Relaxed point defects in TeSO5 (P-1)

Each is one defect in a periodic cell, named by the atoms that it adds and removes. Nearby atoms may have rearranged, and its site needn't be the most stable one. Unless it was free, the lattice is the bulk crystal's, which may come from another functional.

One interstitial H atom (HO80S16Te16, charge +1), loosely relaxed in r2SCAN+rVV10:
113
Lattice="-6.9636 8.1846 0.1051 -3.9406 -0.9886 -11.0699 -9.3852 -8.2945 0.0602" pbc="T T T"
O -9.779 -2.06 -10.998
O -17.922 -2.086 -10.854
O -11.23 -4.889 -10.825
O -9.953 3.368 -10.671
O -11.279 -7.3 -10.587
O -10.032 0.955 -10.593
S -14.436 -4.181 -10.453
S -13.215 3.983 -10.498
O -7.735 -4.138 -10.164
O -15.862 -4.068 -9.978
O -4.394 -0.264 -9.69
S -5.864 -0.044 -9.667
O -12.548 -0.239 -9.59
S -14.019 -0.01 -9.594
O -13.576 -4.073 -9.299
Te -11.144 -2.347 -9.291
O -12.455 4.179 -9.279
Te -9.883 5.862 -9.246
O -6.111 1.314 -9.096
O -14.266 1.355 -9.004
O -6.586 -1.033 -8.909
O -14.742 -0.989 -8.819
O -9.794 -3.543 -8.696
O -10.097 -0.855 -8.678
Te -11.726 -7.227 -8.508
O -18.282 -0.913 -8.54
Te -10.502 1.025 -8.52
O -8.531 4.751 -8.518
O -9.892 -6.807 -8.315
Te -7.944 -3.352 -8.267
O -8.674 1.472 -8.294
Te -16.084 -3.341 -7.955
O -6.538 3.189 -7.451
O -7.921 -4.995 -7.377
O -11.936 -2.284 -7.38
O -10.744 5.94 -7.339
Te -7.119 1.424 -7.163
O -10.757 3.521 -7.184
O -11.98 -4.698 -7.103
Te -15.27 1.323 -7.118
O -4.654 1.225 -6.756
O -12.734 1.263 -6.708
S -11.255 4.712 -6.581
S -12.445 -3.473 -6.542
O -5.724 -3.331 -6.495
O -10.517 0.469 -6.452
O -11.798 -7.78 -6.438
O -13.881 -3.295 -6.358
O -9.015 -2.605 -6.38
O -7.521 5.166 -6.066
O -16.165 -0.856 -5.961
O -9.636 -6.152 -5.723
S -11.793 0.802 -5.692
S -3.689 0.815 -5.741
O -8.397 2.241 -5.691
O -7.556 -0.833 -5.568
O -11.814 -3.243 -5.172
S -8.478 -1.871 -5.232
O -10.635 4.873 -5.18
S -16.594 -1.943 -5.122
O -12.259 -0.327 -4.925
O -4.109 -0.318 -4.949
O -12.731 -6.345 -4.761
O -11.419 1.91 -4.749
O -14.505 1.952 -4.459
O -6.348 2.298 -4.474
O -8.511 6.666 -4.474
S -8.965 -5.998 -4.383
O -7.669 -2.875 -4.368
O -9.602 -1.443 -4.385
S -7.784 2.454 -4.314
H -8.248 -3.703 -4.145
O -15.658 -2.313 -4.07
Te -4.971 -2.496 -3.911
O -9.298 -4.691 -3.844
Te -13.135 -2.454 -3.719
O -8.276 3.662 -3.735
O -9.565 -7.077 -3.516
O -13.622 -4.257 -3.453
O -8.308 1.25 -3.5
O -12.493 3.918 -3.405
Te -12.291 2.176 -2.768
Te -4.183 2.304 -2.847
O -11.594 -2.462 -2.565
O -10.427 5.732 -2.633
Te -8.577 6.136 -2.416
O -11.704 -5.824 -2.326
O -2.023 -0.185 -2.344
O -10.473 2.501 -2.29
Te -9.8 -1.995 -2.203
O -10.197 -0.128 -2.211
O -5.602 0.054 -2.056
O -6.094 -2.303 -1.987
O -13.77 -0.062 -1.963
O -14.172 -2.418 -1.789
Te -10.406 -6.987 -1.594
O -7.909 -5.348 -1.647
Te -9.109 1.366 -1.611
O -6.643 3.048 -1.593
S -6.295 -0.981 -1.341
O -7.785 -0.739 -1.305
S -14.454 -1.075 -1.202
O -15.934 -0.886 -1.175
O -4.382 3.045 -0.857
O -12.604 2.916 -0.804
S -7.098 -5.133 -0.463
S -5.832 3.173 -0.396
O -10.317 -4.311 -0.262
O -9.082 6.179 -0.325
O -10.275 -1.894 -0.23
O -9.045 3.767 -0.167
O -2.392 0.973 -0.02
O -10.529 1.026 0.067

One interstitial H atom (HO80S16Te16, charge -1), loosely relaxed in r2SCAN+rVV10:
113
Lattice="-6.9636 8.1846 0.1051 -3.9406 -0.9886 -11.0699 -9.3852 -8.2945 0.0602" pbc="T T T"
O -11.275 -4.887 -10.94
O -9.731 -2.011 -10.869
O -17.944 -2.067 -10.808
O -9.987 3.387 -10.731
O -11.368 -7.297 -10.563
O -10.172 0.979 -10.584
S -14.447 -4.208 -10.513
S -13.216 4.066 -10.477
O -7.682 -4.011 -10.073
O -15.89 -4.06 -10.046
S -5.93 -0.081 -9.785
H -8.775 -5.362 -9.682
O -12.491 -0.52 -9.691
O -4.498 -0.406 -9.728
S -13.932 -0.137 -9.685
O -13.617 -4.056 -9.341
O -12.373 4.212 -9.302
O -9.416 -5.899 -9.152
Te -11.038 -2.403 -9.168
O -6.149 1.277 -9.161
Te -9.923 5.86 -9.193
O -6.777 -1.021 -9.089
O -13.989 1.226 -9.128
O -14.775 -1.041 -8.943
O -10.121 -0.816 -8.573
O -18.253 -0.982 -8.453
Te -10.626 1.021 -8.465
O -8.568 4.689 -8.531
O -9.626 -3.366 -8.355
Te -11.589 -7.262 -8.294
O -8.806 1.561 -8.34
Te -16.108 -3.357 -8.027
Te -7.741 -3.275 -7.925
Te -15.601 1.466 -7.498
O -6.532 3.159 -7.533
O -11.961 -2.267 -7.299
Te -7.201 1.41 -7.284
O -14.55 3.109 -7.328
O -10.728 5.911 -7.266
O -12.011 -4.685 -7.193
O -10.857 3.495 -7.154
O -12.932 0.861 -6.68
O -4.819 0.929 -6.677
S -12.502 -3.501 -6.561
S -11.254 4.696 -6.496
O -13.939 -3.343 -6.42
O -5.723 -3.271 -6.391
O -10.587 0.575 -6.399
O -11.884 -7.836 -6.276
O -8.06 -0.795 -6.073
O -7.488 5.132 -6.085
O -8.49 -3.14 -5.966
O -9.674 -5.922 -5.864
O -16.195 -0.858 -5.947
O -8.413 2.305 -5.773
S -11.918 0.75 -5.658
S -3.806 0.774 -5.65
O -11.913 -3.369 -5.165
S -8.379 -1.865 -5.159
S -16.583 -1.976 -5.137
O -10.63 4.811 -5.126
O -11.744 2.016 -4.868
O -12.957 -6.238 -4.85
O -12.105 -0.331 -4.713
O -4.092 -0.252 -4.667
S -9.069 -5.834 -4.471
O -9.712 -1.694 -4.499
O -14.605 2.153 -4.464
O -6.398 2.274 -4.501
O -8.499 6.56 -4.453
S -7.837 2.42 -4.376
O -15.629 -2.342 -4.092
O -7.422 -2.047 -4.073
O -9.539 -4.65 -3.813
Te -4.948 -2.485 -3.755
O -9.67 -7.058 -3.725
Te -13.141 -2.485 -3.697
O -8.381 1.172 -3.654
O -8.337 3.59 -3.725
O -13.744 -4.242 -3.393
O -12.571 3.967 -3.337
Te -4.287 2.292 -2.856
Te -12.481 2.176 -2.8
O -11.571 -2.607 -2.6
O -10.332 5.594 -2.563
O -11.792 -5.854 -2.422
Te -9.744 -2.166 -2.362
O -1.987 -0.224 -2.411
O -10.589 2.334 -2.393
Te -8.516 6.092 -2.366
O -10.13 -0.29 -2.334
O -13.677 -0.064 -1.904
O -5.595 0.09 -1.936
Te -10.402 -6.957 -1.779
O -5.879 -2.293 -1.821
O -7.91 -5.441 -1.685
O -14.125 -2.401 -1.746
Te -9.186 1.266 -1.726
O -6.663 3.033 -1.629
S -14.418 -1.055 -1.167
S -6.245 -0.972 -1.219
O -15.887 -0.839 -1.22
O -7.724 -0.843 -1.231
O -12.637 2.831 -0.806
O -4.434 2.966 -0.831
S -7.151 -5.198 -0.455
S -5.891 3.156 -0.401
O -10.262 -1.993 -0.345
O -9.045 6.275 -0.299
O -10.348 -4.399 -0.244
O -9.09 3.874 -0.208
O -2.393 1.032 -0.144
O -10.46 0.895 -0.041

One interstitial H atom (HO80S16Te16, atomic moments summing to 0.7 μB), loosely relaxed in r2SCAN+rVV10:
113
Lattice="-6.9636 8.1846 0.1051 -3.9406 -0.9886 -11.0699 -9.3852 -8.2945 0.0602" pbc="T T T"
O -17.931 -2.048 -10.855
O -9.742 -2.003 -10.916
O -11.698 -7.275 -10.76
O -11.119 -4.938 -10.676
O -9.973 3.361 -10.695
O -10.057 0.945 -10.591
S -14.451 -4.225 -10.492
S -13.197 4.054 -10.489
O -7.677 -4.042 -10.101
O -15.889 -3.997 -10.043
S -6.115 -0.138 -9.858
O -4.707 -0.575 -9.848
O -12.435 -0.399 -9.65
S -13.905 -0.141 -9.601
O -13.633 -4.137 -9.295
O -12.379 4.265 -9.304
Te -9.933 5.862 -9.25
Te -11.05 -2.413 -9.215
O -7.033 -1.054 -9.237
O -6.196 1.186 -9.158
H -16.316 1.879 -9.138
O -14.084 1.219 -9.013
O -14.62 -1.114 -8.82
Te -12.188 -7.183 -8.625
O -10.064 -0.869 -8.599
O -18.477 -0.812 -8.627
O -9.673 -3.522 -8.536
Te -10.543 0.994 -8.534
O -8.529 4.84 -8.49
O -16.612 1.485 -8.294
O -8.758 1.578 -8.336
Te -7.814 -3.313 -8.08
Te -16.057 -3.352 -8.006
O -6.562 3.148 -7.573
O -14.549 3.127 -7.358
O -11.897 -2.277 -7.316
O -10.765 5.949 -7.334
O -12.017 -4.693 -7.165
Te -7.198 1.413 -7.226
O -10.831 3.53 -7.163
Te -15.138 1.36 -7.059
O -12.701 1.156 -6.683
O -4.838 1.243 -6.697
O -11.96 -7.679 -6.535
S -12.462 -3.487 -6.547
S -11.271 4.735 -6.542
O -13.894 -3.285 -6.38
O -5.739 -3.26 -6.434
O -10.457 0.517 -6.406
O -8.689 -3.064 -6.119
O -16.317 -0.85 -6.117
O -7.407 5.107 -6.037
O -7.865 -0.821 -5.946
O -9.575 -6.045 -5.812
S -3.791 0.872 -5.747
O -8.395 2.314 -5.717
S -11.729 0.802 -5.65
O -11.849 -3.341 -5.161
S -16.598 -1.918 -5.187
S -8.354 -1.942 -5.181
O -10.639 4.889 -5.167
O -4.125 -0.256 -4.912
O -12.83 -6.253 -4.813
O -12.138 -0.304 -4.818
O -11.443 1.979 -4.762
O -9.646 -1.614 -4.466
O -8.515 6.616 -4.511
S -9.017 -5.828 -4.404
O -14.534 2.202 -4.435
O -6.379 2.291 -4.442
S -7.816 2.454 -4.323
O -7.442 -2.388 -4.13
O -15.598 -2.109 -4.141
O -9.522 -4.614 -3.86
Te -4.954 -2.473 -3.806
Te -13.107 -2.474 -3.712
O -8.314 3.638 -3.698
O -9.547 -7.022 -3.602
O -8.372 1.218 -3.576
O -13.746 -4.226 -3.429
O -12.451 3.945 -3.328
Te -4.233 2.317 -2.878
Te -12.357 2.168 -2.793
O -11.549 -2.57 -2.591
O -10.34 5.668 -2.61
O -11.741 -5.798 -2.435
Te -9.712 -2.147 -2.386
O -1.995 -0.177 -2.431
Te -8.521 6.137 -2.417
O -10.135 -0.266 -2.276
O -10.541 2.379 -2.234
O -5.54 0.035 -2.01
O -13.758 0.006 -1.946
O -14.124 -2.36 -1.796
O -5.91 -2.333 -1.843
Te -10.429 -6.944 -1.697
O -7.962 -4.982 -1.704
Te -9.131 1.248 -1.655
O -6.665 3.011 -1.599
S -6.226 -0.992 -1.273
O -7.71 -0.817 -1.307
S -14.44 -1.023 -1.203
O -15.917 -0.856 -1.214
O -4.406 3.037 -0.868
O -12.735 2.727 -0.757
S -7.212 -5.096 -0.475
S -5.852 3.159 -0.406
O -10.166 -2.04 -0.312
O -9.048 6.239 -0.344
O -10.398 -4.444 -0.19
O -2.543 1.086 -0.218
O -9.045 3.831 -0.158
O -10.454 0.888 0.066

One O vacancy (O79S16Te16, charge +2), loosely relaxed in r2SCAN+rVV10:
111
Lattice="-6.9636 8.1846 0.1051 -3.9406 -0.9886 -11.0699 -9.3852 -8.2945 0.0602" pbc="T T T"
O -9.835 -2.123 -11.013
O -11.309 -4.844 -10.861
O -17.96 -2.041 -10.863
O -10.043 0.846 -10.746
O -11.25 -7.253 -10.57
O -9.939 3.247 -10.58
S -13.216 3.998 -10.504
S -14.526 -4.224 -10.432
O -7.755 -4.119 -10.18
O -15.956 -4.132 -9.981
O -12.509 -0.192 -9.671
O -4.423 -0.223 -9.688
S -5.9 -0.018 -9.709
S -13.998 0.029 -9.574
O -13.668 -4.177 -9.275
Te -11.199 -2.346 -9.269
O -12.495 4.269 -9.272
Te -9.937 5.892 -9.264
O -6.18 1.352 -9.168
O -6.623 -0.993 -8.928
Te -10.595 1.079 -8.851
O -14.197 1.365 -8.928
O -14.644 -0.993 -8.796
O -9.829 -3.534 -8.715
O -10.182 -0.806 -8.675
Te -11.75 -7.223 -8.471
O -18.317 -0.902 -8.543
O -8.604 4.766 -8.522
O -9.882 -6.851 -8.28
Te -7.97 -3.322 -8.334
O -8.812 1.487 -8.304
Te -16.147 -3.314 -7.981
O -6.604 3.214 -7.47
O -7.936 -4.938 -7.389
O -11.95 -2.336 -7.355
O -10.814 5.952 -7.377
O -12.015 -4.755 -7.158
Te -7.205 1.446 -7.249
O -10.884 3.525 -7.171
Te -15.332 1.402 -7.02
O -11.889 0.648 -6.802
O -4.701 1.146 -6.8
S -12.485 -3.549 -6.556
S -11.329 4.743 -6.592
O -5.79 -3.256 -6.459
O -11.826 -7.791 -6.43
O -13.918 -3.365 -6.391
O -9.179 -2.408 -6.427
O -7.549 5.218 -6.1
O -16.176 -0.805 -5.986
O -9.8 -0.073 -5.92
S -3.74 0.796 -5.767
O -9.667 -6.065 -5.726
O -7.54 -0.794 -5.664
O -8.42 2.272 -5.72
S -8.854 -1.34 -5.506
S -11.306 0.404 -5.496
O -11.863 -3.378 -5.175
S -16.609 -1.899 -5.152
O -10.663 4.93 -5.207
O -4.129 -0.302 -4.914
O -12.812 -6.31 -4.831
O -11.918 -0.656 -4.758
O -11.132 1.617 -4.726
O -14.525 2.073 -4.505
O -6.391 2.256 -4.459
O -8.535 6.709 -4.512
S -8.98 -5.867 -4.36
S -7.823 2.447 -4.333
O -9.207 -1.697 -4.153
O -15.686 -2.278 -4.098
Te -5.001 -2.476 -3.956
O -9.365 -4.618 -3.808
Te -13.137 -2.539 -3.698
O -8.308 3.657 -3.748
O -9.52 -7.047 -3.544
O -8.392 1.239 -3.539
O -12.474 3.896 -3.519
O -13.726 -4.307 -3.431
Te -4.173 2.223 -2.932
O -3.508 -2.412 -2.775
Te -12.352 2.235 -2.667
O -11.598 -2.581 -2.556
Te -8.601 6.145 -2.481
O -11.716 -5.836 -2.4
O -2.031 -0.176 -2.391
O -10.233 -0.218 -2.199
O -10.517 2.485 -2.237
Te -9.826 -2.116 -2.065
O -5.708 0.02 -2.069
O -6.179 -2.342 -2.03
O -13.749 -0.076 -1.991
O -14.195 -2.425 -1.764
Te -10.39 -6.981 -1.667
O -7.922 -5.376 -1.65
Te -9.158 1.288 -1.637
O -6.675 3.155 -1.628
S -6.372 -1.03 -1.349
O -7.862 -0.801 -1.266
S -14.464 -1.063 -1.221
O -15.944 -0.856 -1.227
O -4.394 3.029 -0.906
O -12.628 3.003 -0.818
S -7.153 -5.102 -0.454
S -5.819 3.175 -0.473
O -9.095 6.154 -0.367
O -10.382 -4.295 -0.317
O -10.361 -1.889 -0.145
O -2.398 0.955 -0.063
O -9.022 3.741 -0.087
O -10.557 1.076 0.102

One O vacancy (O79S16Te16), loosely relaxed in r2SCAN+rVV10:
111
Lattice="-6.9636 8.1846 0.1051 -3.9406 -0.9886 -11.0699 -9.3852 -8.2945 0.0602" pbc="T T T"
O -9.779 -2.144 -11.004
O -17.917 -2.054 -10.852
O -11.238 -4.875 -10.8
O -9.952 3.358 -10.713
O -11.282 -7.288 -10.594
O -10.081 0.945 -10.592
S -14.461 -4.198 -10.48
S -13.262 4.011 -10.509
O -7.729 -4.104 -10.148
O -15.91 -4.093 -10.001
O -4.391 -0.249 -9.709
S -5.868 -0.034 -9.696
O -12.595 -0.315 -9.625
S -14.067 -0.078 -9.608
O -13.643 -4.095 -9.283
Te -11.16 -2.409 -9.297
O -12.411 4.186 -9.349
Te -9.903 5.873 -9.276
O -6.133 1.304 -9.103
O -6.576 -1.047 -8.958
O -14.303 1.27 -9.002
O -14.791 -1.075 -8.864
O -10.136 -0.892 -8.684
O -9.804 -3.548 -8.624
Te -11.767 -7.223 -8.513
O -18.309 -0.909 -8.537
Te -10.552 0.981 -8.512
O -8.571 4.751 -8.535
O -9.935 -6.779 -8.309
O -8.719 1.417 -8.298
Te -7.973 -3.291 -8.104
Te -16.099 -3.378 -8.013
O -6.626 3.162 -7.457
O -7.826 -5.037 -7.443
O -11.977 -2.321 -7.393
O -10.795 5.917 -7.375
O -12.012 -4.736 -7.159
O -10.816 3.496 -7.175
Te -15.334 1.357 -7.081
Te -7.169 1.38 -7.147
O -4.662 1.194 -6.761
O -12.792 1.036 -6.689
S -12.478 -3.523 -6.571
S -11.288 4.704 -6.592
O -5.757 -3.33 -6.478
O -11.79 -7.762 -6.44
O -13.909 -3.357 -6.369
O -10.509 0.456 -6.437
O -8.854 -2.793 -6.293
O -7.536 5.193 -6.083
O -16.142 -0.839 -5.901
O -9.654 -6.013 -5.731
O -7.552 -0.815 -5.736
S -11.794 0.726 -5.673
S -3.687 0.816 -5.744
O -8.432 2.211 -5.693
O -11.832 -3.319 -5.206
O -10.649 4.894 -5.203
S -16.59 -1.958 -5.106
S -8.127 -2.029 -5.124
O -4.081 -0.32 -4.94
O -12.755 -6.331 -4.777
O -12.126 -0.395 -4.824
O -11.517 1.917 -4.802
O -14.536 2.12 -4.469
O -6.377 2.267 -4.487
S -8.999 -5.825 -4.369
O -8.5 6.653 -4.446
O -9.403 -1.562 -4.328
S -7.812 2.419 -4.313
O -15.652 -2.365 -4.066
Te -4.964 -2.461 -3.925
O -9.387 -4.568 -3.815
Te -13.096 -2.493 -3.742
O -8.306 3.628 -3.739
O -9.551 -6.99 -3.542
O -8.326 1.219 -3.504
O -12.529 3.964 -3.458
O -13.654 -4.268 -3.426
Te -12.387 2.216 -2.816
Te -4.192 2.288 -2.837
O -11.516 -2.55 -2.659
O -3.486 -2.433 -2.734
Te -9.708 -2.077 -2.355
O -1.993 -0.165 -2.372
Te -8.587 6.137 -2.362
O -11.713 -5.814 -2.34
O -10.193 -0.214 -2.251
O -10.551 2.436 -2.34
O -6.18 -2.289 -2.049
O -13.755 -0.028 -1.959
O -5.566 0.033 -2.022
O -14.083 -2.397 -1.778
Te -10.379 -6.955 -1.635
O -7.949 -5.304 -1.631
Te -9.197 1.312 -1.622
O -6.627 3.009 -1.621
S -6.31 -0.985 -1.334
O -7.78 -0.698 -1.272
S -14.422 -1.061 -1.211
O -15.904 -0.908 -1.209
O -12.637 2.948 -0.836
O -4.383 2.986 -0.841
S -7.119 -5.111 -0.458
S -5.844 3.145 -0.407
O -10.283 -1.97 -0.259
O -9.122 6.241 -0.339
O -10.346 -4.385 -0.216
O -9.088 3.828 -0.244
O -2.377 0.998 -0.052
O -10.585 0.98 0.046

One O vacancy (O79S16Te16, charge -2), loosely relaxed in r2SCAN+rVV10:
111
Lattice="-6.9636 8.1846 0.1051 -3.9406 -0.9886 -11.0699 -9.3852 -8.2945 0.0602" pbc="T T T"
O -17.982 -2.076 -10.889
O -9.699 -2.022 -10.876
O -10.016 3.364 -10.768
O -11.076 -4.967 -10.693
O -10.166 0.96 -10.592
S -14.435 -4.148 -10.542
S -13.199 4.098 -10.466
O -17.56 0.859 -10.259
O -7.653 -3.924 -10.08
O -15.87 -4.056 -10.04
O -4.424 -0.359 -9.862
S -5.857 -0.032 -9.802
S -14.14 -0.07 -9.735
O -12.666 -0.236 -9.648
O -13.57 -3.981 -9.399
O -14.52 1.283 -9.279
O -12.346 4.242 -9.294
Te -11.032 -2.405 -9.187
O -6.047 1.326 -9.178
Te -9.913 5.787 -9.228
O -14.866 -1.114 -9.074
O -6.636 -0.97 -9.028
O -10.175 -0.791 -8.586
O -8.591 4.566 -8.594
O -18.183 -1.122 -8.503
Te -10.62 1.063 -8.47
O -9.649 -3.406 -8.421
O -8.768 1.539 -8.355
Te -11.387 -7.363 -8.342
Te -16.164 -3.344 -8.032
Te -7.72 -3.234 -7.996
Te -15.783 1.759 -7.478
O -6.525 3.173 -7.533
O -11.948 -2.304 -7.322
Te -7.159 1.405 -7.301
O -14.288 3.245 -7.345
O -10.664 5.939 -7.288
O -12.074 -4.721 -7.19
O -10.948 3.551 -7.084
O -12.869 0.918 -6.784
O -4.772 0.972 -6.701
S -12.521 -3.518 -6.574
S -11.265 4.796 -6.471
O -13.952 -3.313 -6.418
O -5.706 -3.049 -6.357
O -10.551 0.607 -6.403
O -11.869 -7.874 -6.254
O -7.601 5.113 -6.116
O -8.525 -3.11 -5.994
O -8.073 -0.767 -6.039
O -16.121 -0.944 -5.883
O -8.372 2.251 -5.773
O -9.696 -5.735 -5.654
S -11.917 0.757 -5.72
S -3.778 0.763 -5.667
O -11.923 -3.382 -5.179
S -8.406 -1.866 -5.169
S -16.598 -2.05 -5.121
O -10.618 4.907 -5.108
O -11.766 2.004 -4.879
O -12.921 -6.255 -4.839
O -12.159 -0.345 -4.818
O -4.151 -0.249 -4.688
O -9.752 -1.69 -4.517
O -6.35 2.297 -4.511
S -7.795 2.404 -4.375
O -8.497 6.562 -4.427
S -9.032 -5.788 -4.323
O -14.57 2.192 -4.345
O -15.683 -2.538 -4.086
O -7.467 -2.06 -4.066
Te -4.963 -2.438 -3.75
O -8.322 3.584 -3.766
Te -13.192 -2.508 -3.748
O -9.622 -7.062 -3.643
O -8.295 1.172 -3.62
O -9.436 -4.659 -3.518
O -13.729 -4.275 -3.418
O -12.557 3.979 -3.427
Te -4.276 2.259 -2.908
Te -12.416 2.204 -2.846
O -11.616 -2.565 -2.643
O -10.519 2.368 -2.502
O -10.36 5.628 -2.532
O -11.796 -5.863 -2.427
Te -9.789 -2.143 -2.405
O -10.126 -0.257 -2.399
O -2.004 -0.216 -2.399
Te -8.524 6.097 -2.361
O -13.654 -0.129 -2.004
O -5.579 0.018 -1.973
Te -10.406 -6.959 -1.751
O -14.163 -2.448 -1.797
O -5.953 -2.343 -1.81
Te -9.199 1.271 -1.698
O -6.702 2.986 -1.642
O -7.802 -5.621 -1.315
S -14.427 -1.082 -1.251
O -15.891 -0.839 -1.331
S -6.253 -1.002 -1.215
O -7.725 -0.828 -1.177
O -12.45 3.042 -0.891
O -4.459 2.954 -0.865
O -10.317 -1.933 -0.386
S -5.908 3.127 -0.432
S -6.848 -5.214 -0.298
O -10.315 -4.335 -0.281
O -8.987 6.296 -0.299
O -9.094 3.892 -0.179
O -10.552 0.898 -0.15
O -2.425 1.054 -0.131

One O vacancy (O79S16Te16, charge -1, atomic moments summing to 0.7 μB), loosely relaxed in r2SCAN+rVV10:
111
Lattice="-6.9636 8.1846 0.1051 -3.9406 -0.9886 -11.0699 -9.3852 -8.2945 0.0602" pbc="T T T"
O -9.756 -2.063 -10.903
O -17.937 -1.977 -10.87
O -11.217 -4.867 -10.845
O -10.013 3.347 -10.689
O -10.122 0.934 -10.59
O -10.908 -7.237 -10.45
S -14.421 -4.195 -10.507
S -13.237 4.018 -10.482
O -15.868 -4.011 -10.052
O -7.726 -4.034 -10.139
O -4.485 -0.388 -9.868
S -5.931 -0.103 -9.775
S -14.069 -0.101 -9.674
O -12.598 -0.347 -9.645
O -13.604 -4.08 -9.315
O -12.435 4.181 -9.284
Te -11.133 -2.411 -9.247
Te -9.913 5.924 -9.225
O -14.336 1.239 -9.114
O -6.116 1.246 -9.14
O -14.818 -1.11 -8.97
O -6.674 -1.075 -9.014
O -9.782 -3.557 -8.55
O -10.151 -0.881 -8.611
O -8.552 4.764 -8.564
O -18.275 -0.898 -8.495
Te -10.571 0.998 -8.479
Te -11.646 -7.168 -8.407
O -8.739 1.487 -8.343
Te -7.908 -3.341 -8.114
Te -16.094 -3.35 -8.036
O -6.583 3.159 -7.559
O -7.685 -5.072 -7.48
O -11.963 -2.32 -7.341
O -10.758 5.96 -7.332
Te -15.495 1.385 -7.172
Te -7.156 1.39 -7.242
O -10.813 3.539 -7.178
O -12.028 -4.732 -7.124
O -12.725 1.079 -6.779
O -4.782 1.219 -6.697
S -11.276 4.736 -6.558
S -12.498 -3.518 -6.539
O -5.744 -3.269 -6.475
O -11.92 -7.787 -6.358
O -13.931 -3.345 -6.38
O -10.466 0.517 -6.41
O -8.719 -3.092 -6.102
O -7.506 5.132 -6.078
O -16.294 -0.849 -6.011
O -7.967 -0.82 -6.02
O -9.604 -5.944 -5.685
S -11.802 0.768 -5.709
S -3.798 0.852 -5.692
O -8.379 2.273 -5.733
O -11.879 -3.335 -5.162
S -16.629 -1.958 -5.157
S -8.404 -1.929 -5.211
O -10.646 4.892 -5.183
O -12.178 -0.349 -4.877
O -12.839 -6.259 -4.771
O -4.211 -0.234 -4.827
O -11.553 1.955 -4.819
O -9.696 -1.626 -4.482
O -6.351 2.319 -4.477
O -8.539 6.591 -4.468
S -8.993 -5.816 -4.296
O -14.525 2.206 -4.309
S -7.793 2.443 -4.344
O -7.46 -2.305 -4.161
O -15.644 -2.259 -4.124
Te -4.957 -2.464 -3.824
O -9.48 -4.623 -3.673
Te -13.127 -2.473 -3.691
O -8.306 3.631 -3.739
O -9.56 -7.041 -3.551
O -8.303 1.213 -3.573
O -13.712 -4.239 -3.401
O -12.497 3.949 -3.442
Te -4.259 2.297 -2.852
Te -12.354 2.199 -2.816
O -11.555 -2.559 -2.593
O -10.359 5.628 -2.597
O -11.773 -5.846 -2.371
Te -9.719 -2.118 -2.398
O -2.006 -0.216 -2.393
O -10.493 2.408 -2.378
Te -8.536 6.1 -2.393
O -10.126 -0.243 -2.325
O -13.699 -0.079 -2.022
O -5.525 0.027 -1.964
O -5.942 -2.337 -1.871
Te -10.434 -6.98 -1.667
O -14.128 -2.408 -1.748
Te -9.154 1.282 -1.663
O -6.679 3.013 -1.607
O -7.889 -5.515 -1.493
S -6.236 -1.008 -1.264
O -15.896 -0.843 -1.264
O -7.712 -0.808 -1.288
S -14.423 -1.037 -1.222
O -12.549 3.034 -0.89
O -4.433 3.006 -0.833
S -7.002 -5.143 -0.405
S -5.888 3.14 -0.392
O -10.184 -1.995 -0.325
O -9.03 6.211 -0.317
O -10.352 -4.399 -0.224
O -9.105 3.805 -0.175
O -10.538 0.922 -0.051
O -2.501 0.995 -0.105
